Relaxed point defects in ZrO2 (P21/c)

Each is one defect in a periodic cell, named by the atoms that it adds and removes. Nearby atoms may have rearranged, and its site needn't be the most stable one. Unless it was free, the lattice is the bulk crystal's, which may come from another functional.

W in place of one Zr atom (O48WZr23, charge +2), loosely relaxed in HSE06:
72
Lattice="6.0163 -5.2254 -5.2712 6.0163 5.2254 -5.2712 3.4307 0 10.5131" pbc="T T T"
O 8.574 0.903 -7.113
Zr 10.245 -0.255 -6.792
Zr 7.328 -2.81 -6.41
Zr 7.384 2.375 -6.387
O 9.058 -1.764 -6.029
O 10.924 1.29 -5.438
O 6.246 -1.271 -5.157
O 11.395 -1.27 -5.162
O 6.326 4.099 -5.009
O 8.118 1.732 -4.466
O 8.038 -3.631 -4.388
Zr 9.832 2.808 -4.205
Zr 9.886 -2.383 -4.147
Zr 12.092 0.225 -3.763
Zr 6.925 0.214 -3.737
O 8.629 -0.931 -3.445
O 5.453 -3.957 -2.863
O 10.516 1.335 -2.793
O 5.362 1.366 -2.743
O 5.79 -1.366 -2.524
O 10.992 -1.352 -2.537
O 5.884 3.953 -2.533
O 7.606 -4.409 -1.934
O 12.844 0.904 -1.867
O 2.515 0.899 -1.808
O 7.685 0.869 -1.844
Zr 9.412 -0.221 -1.552
Zr 14.54 -0.201 -1.571
Zr 4.242 -0.203 -1.532
Zr 6.492 -2.799 -1.111
Zr 6.516 2.389 -1.108
O 8.223 -1.756 -0.837
O 3.06 -1.719 -0.793
O 8.224 3.501 -0.83
O 4.908 1.274 -0.111
O 10.082 1.272 -0.149
O 5.393 -1.274 0.11
O 10.544 -1.269 0.095
O 7.266 -3.522 0.739
O 7.248 1.734 0.785
O 12.417 1.715 0.762
Zr 8.968 -2.385 1.08
Zr 8.976 2.827 1.094
Zr 6.06 0.225 1.516
Zr 11.219 0.216 1.496
W 0.907 0.254 1.525
O 7.766 -0.893 1.815
O 12.932 -0.911 1.848
O 2.446 -0.82 1.772
O 7.788 4.343 1.815
O 9.631 -3.869 2.506
O 4.46 1.339 2.513
O 9.662 1.334 2.485
O 4.843 -1.334 2.719
O 10.112 -1.34 2.73
O 10.1 3.885 2.779
O 6.808 0.886 3.42
Zr 8.537 -0.2 3.708
Zr 3.389 -0.205 3.761
Zr 5.614 -2.828 4.143
Zr 5.649 2.399 4.167
O 7.35 -1.728 4.439
O 7.419 3.492 4.471
O 4.06 1.266 5.134
O 9.232 1.306 5.126
O 9.276 -3.989 5.182
O 4.526 -1.267 5.384
O 6.388 1.743 6.07
Zr 8.081 -2.365 6.325
Zr 8.106 2.831 6.373
Zr 5.196 0.223 6.794
O 6.909 -0.873 7.082

W in place of one Zr atom (O48WZr23, charge +1, atomic moments summing to 1 μB), loosely relaxed in HSE06:
72
Lattice="6.0163 -5.2254 -5.2712 6.0163 5.2254 -5.2712 3.4307 0 10.5131" pbc="T T T"
O 8.562 0.902 -7.114
Zr 10.254 -0.234 -6.801
Zr 7.338 -2.825 -6.39
Zr 7.368 2.394 -6.375
O 9.062 -1.75 -6.045
O 10.931 1.282 -5.421
O 6.243 -1.27 -5.152
O 11.392 -1.271 -5.158
O 6.334 4.018 -5.074
O 8.127 1.7 -4.481
O 8.04 -3.568 -4.428
Zr 9.853 -2.391 -4.155
Zr 9.813 2.825 -4.193
Zr 12.088 0.222 -3.756
Zr 6.922 0.218 -3.741
O 8.629 -0.921 -3.438
O 5.419 -3.928 -2.81
O 10.515 1.339 -2.783
O 5.364 1.366 -2.751
O 5.797 -1.355 -2.519
O 10.98 -1.35 -2.533
O 5.857 3.936 -2.53
O 7.63 -4.376 -1.923
O 12.849 0.898 -1.859
O 2.524 0.897 -1.823
O 7.685 0.88 -1.843
Zr 14.564 -0.211 -1.554
Zr 4.24 -0.208 -1.533
Zr 9.407 -0.22 -1.548
Zr 6.486 -2.809 -1.108
Zr 6.506 2.398 -1.112
O 3.069 -1.728 -0.804
O 8.218 -1.744 -0.826
O 8.216 3.509 -0.819
O 4.912 1.275 -0.122
O 10.078 1.272 -0.145
O 5.389 -1.27 0.114
O 10.541 -1.269 0.101
O 7.267 -3.522 0.75
O 7.247 1.732 0.784
O 12.41 1.722 0.769
Zr 8.969 -2.387 1.082
Zr 8.975 2.836 1.09
Zr 6.059 0.226 1.513
Zr 11.216 0.221 1.507
W 0.913 0.261 1.546
O 2.483 -0.888 1.794
O 7.766 -0.894 1.816
O 12.927 -0.904 1.836
O 7.784 4.338 1.822
O 9.639 -3.872 2.505
O 4.471 1.338 2.504
O 9.65 1.34 2.49
O 4.877 -1.337 2.727
O 10.106 -1.339 2.735
O 10.107 3.885 2.752
O 6.811 0.886 3.418
Zr 3.384 -0.212 3.732
Zr 8.538 -0.208 3.715
Zr 5.621 -2.834 4.146
Zr 5.645 2.397 4.164
O 7.352 -1.733 4.441
O 7.398 3.501 4.463
O 4.059 1.267 5.128
O 9.223 1.291 5.124
O 9.253 -3.989 5.181
O 4.527 -1.265 5.376
O 6.395 1.741 6.058
Zr 8.096 -2.384 6.335
Zr 8.13 2.857 6.361
Zr 5.205 0.228 6.784
O 6.917 -0.878 7.076

W in place of one Zr atom (O48WZr23, atomic moments summing to 1.9 μB), loosely relaxed in HSE06:
72
Lattice="6.0163 -5.2254 -5.2712 6.0163 5.2254 -5.2712 3.4307 0 10.5131" pbc="T T T"
O 8.538 0.88 -7.092
Zr 10.266 -0.212 -6.806
Zr 7.353 2.403 -6.371
Zr 7.36 -2.852 -6.348
O 9.073 -1.744 -6.075
O 10.931 1.278 -5.396
O 11.396 -1.267 -5.167
O 6.245 -1.272 -5.143
O 6.285 3.97 -5.146
O 8.099 -3.511 -4.455
O 8.108 1.729 -4.468
Zr 9.807 -2.41 -4.174
Zr 9.81 2.846 -4.179
Zr 12.073 0.215 -3.751
Zr 6.922 0.224 -3.742
O 8.645 -0.874 -3.45
O 5.339 -3.894 -2.754
O 10.512 1.349 -2.77
O 5.357 1.365 -2.756
O 5.813 -1.343 -2.516
O 10.972 -1.345 -2.524
O 5.851 3.913 -2.538
O 7.656 -4.336 -1.918
O 12.846 0.893 -1.853
O 2.532 0.882 -1.838
O 7.68 0.885 -1.837
Zr 14.569 -0.217 -1.55
Zr 4.246 -0.215 -1.533
Zr 9.402 -0.218 -1.546
Zr 6.485 -2.828 -1.114
Zr 6.496 2.404 -1.114
O 3.077 -1.744 -0.82
O 8.216 -1.735 -0.82
O 8.214 3.514 -0.82
O 4.928 1.27 -0.13
O 10.076 1.27 -0.14
O 5.392 -1.269 0.114
O 10.539 -1.27 0.109
O 7.265 -3.524 0.76
O 7.255 1.731 0.783
O 12.397 1.729 0.784
Zr 8.971 -2.395 1.088
Zr 8.976 2.84 1.084
Zr 6.064 0.227 1.512
Zr 11.215 0.216 1.519
W 0.872 0.219 1.568
O 2.568 -0.866 1.79
O 7.772 -0.897 1.815
O 12.931 -0.894 1.822
O 7.778 4.333 1.822
O 9.644 -3.883 2.509
O 4.491 1.343 2.502
O 9.644 1.344 2.49
O 4.914 -1.334 2.738
O 10.106 -1.348 2.742
O 10.111 3.882 2.728
O 6.819 0.884 3.418
Zr 3.379 -0.206 3.708
Zr 8.544 -0.223 3.719
Zr 5.628 -2.834 4.153
Zr 5.638 2.394 4.155
O 7.358 -1.74 4.443
O 7.367 3.503 4.45
O 4.056 1.268 5.128
O 9.216 1.272 5.121
O 9.231 -3.993 5.19
O 4.528 -1.264 5.368
O 6.393 1.737 6.05
Zr 8.131 2.86 6.346
Zr 8.115 -2.402 6.353
Zr 5.211 0.225 6.777
O 6.927 -0.881 7.069

W in place of one Zr atom (O48WZr23, charge -1, atomic moments summing to 1 μB), loosely relaxed in HSE06:
72
Lattice="6.0163 -5.2254 -5.2712 6.0163 5.2254 -5.2712 3.4307 0 10.5131" pbc="T T T"
O 8.508 0.85 -7.066
Zr 10.292 -0.214 -6.811
Zr 7.35 2.404 -6.364
Zr 7.38 -2.861 -6.346
O 9.085 -1.755 -6.087
O 10.929 1.272 -5.364
O 11.413 -1.268 -5.163
O 6.29 3.96 -5.168
O 6.266 -1.275 -5.143
O 8.125 -3.494 -4.468
O 8.092 1.748 -4.449
Zr 9.795 -2.415 -4.189
Zr 9.804 2.867 -4.165
W 6.851 -4.967 -3.679
Zr 6.929 0.22 -3.743
Zr 12.067 0.218 -3.746
O 8.666 -0.851 -3.456
O 5.362 1.357 -2.763
O 10.514 1.357 -2.75
O 5.212 -3.883 -2.681
O 5.83 -1.331 -2.515
O 10.979 -1.34 -2.514
O 5.861 3.878 -2.531
O 7.622 -4.37 -1.88
O 12.853 0.896 -1.851
O 2.54 0.862 -1.845
O 7.681 0.876 -1.827
Zr 4.257 -0.225 -1.538
Zr 9.404 -0.22 -1.541
Zr 14.581 -0.219 -1.545
Zr 6.47 -2.841 -1.125
Zr 6.491 2.402 -1.119
O 3.087 -1.757 -0.826
O 8.225 -1.751 -0.83
O 8.218 3.505 -0.818
O 4.941 1.264 -0.137
O 10.08 1.267 -0.132
O 5.403 -1.269 0.112
O 10.541 -1.272 0.115
O 7.266 -3.523 0.768
O 7.259 1.728 0.79
O 12.406 1.721 0.79
Zr 8.974 -2.403 1.085
Zr 8.977 2.842 1.084
Zr 6.063 0.226 1.513
Zr 11.219 0.217 1.534
O 7.777 -0.898 1.813
O 12.928 -0.893 1.823
O 2.6 -0.844 1.784
O 7.78 4.333 1.824
O 9.657 -3.893 2.494
O 4.498 1.347 2.504
O 9.637 1.347 2.493
O 10.102 -1.356 2.742
O 4.942 -1.334 2.745
O 10.122 3.88 2.72
O 6.826 0.884 3.421
Zr 3.376 -0.212 3.688
Zr 8.551 -0.23 3.725
Zr 5.637 -2.836 4.165
Zr 5.64 2.394 4.158
O 7.366 -1.74 4.449
O 7.359 3.511 4.452
O 4.061 1.264 5.121
O 9.211 1.267 5.124
O 9.22 -3.979 5.152
O 4.532 -1.269 5.366
O 6.401 1.742 6.052
Zr 8.153 2.884 6.35
Zr 8.162 -2.431 6.365
Zr 5.229 0.218 6.766
O 6.945 -0.889 7.06

W in place of one Zr atom (O48WZr23, charge -2), loosely relaxed in HSE06:
72
Lattice="6.0163 -5.2254 -5.2712 6.0163 5.2254 -5.2712 3.4307 0 10.5131" pbc="T T T"
O 8.508 0.836 -7.059
Zr 10.301 -0.214 -6.816
Zr 7.351 2.408 -6.388
Zr 7.391 -2.877 -6.344
O 9.08 -1.742 -6.07
O 10.945 1.274 -5.351
O 6.384 3.924 -5.254
O 11.419 -1.265 -5.157
O 6.273 -1.264 -5.149
O 8.105 -3.475 -4.477
O 8.103 1.748 -4.459
Zr 4.756 -2.453 -4.161
Zr 9.776 -2.411 -4.192
Zr 9.795 2.881 -4.173
Zr 4.793 2.971 -4.185
Zr 6.925 0.233 -3.75
W 6.746 -4.985 -3.701
Zr 12.064 0.227 -3.743
O 8.665 -0.845 -3.446
O 5.378 1.354 -2.762
O 10.513 1.371 -2.753
O 5.151 -3.86 -2.645
O 5.861 -1.331 -2.518
O 10.984 -1.322 -2.503
O 5.877 3.849 -2.515
O 7.602 -4.34 -1.888
O 2.562 0.869 -1.86
O 12.862 0.923 -1.87
O 7.695 0.894 -1.834
Zr 4.272 -0.226 -1.561
Zr 14.601 -0.204 -1.566
Zr 9.407 -0.209 -1.54
Zr 6.476 -2.836 -1.113
Zr 6.487 2.397 -1.114
O 3.108 -1.761 -0.841
O 8.223 -1.726 -0.819
O 8.215 3.52 -0.818
O 4.935 1.267 -0.137
O 10.08 1.284 -0.143
O 5.399 -1.252 0.115
O 10.539 -1.259 0.12
O 7.28 -3.523 0.767
O 7.269 1.724 0.785
O 12.406 1.716 0.779
Zr 8.979 -2.394 1.087
Zr 8.989 2.856 1.069
Zr 6.068 0.239 1.517
Zr 11.233 0.218 1.548
O 7.768 -0.9 1.817
O 2.571 -0.847 1.787
O 7.779 4.332 1.822
O 12.885 -0.916 1.868
O 9.683 -3.898 2.468
O 4.499 1.356 2.496
O 9.636 1.353 2.484
O 10.085 -1.359 2.745
O 4.926 -1.317 2.733
O 10.135 3.884 2.677
O 6.837 0.913 3.41
Zr 3.343 -0.19 3.665
Zr 8.554 -0.228 3.729
Zr 5.641 -2.82 4.16
Zr 5.66 2.41 4.166
O 7.347 -1.704 4.449
O 7.36 3.572 4.463
O 9.158 -3.919 5.088
O 4.07 1.287 5.104
O 9.222 1.267 5.115
O 4.535 -1.25 5.347
O 6.421 1.763 6.035
Zr 5.266 0.235 6.74
O 6.966 -0.885 7.053
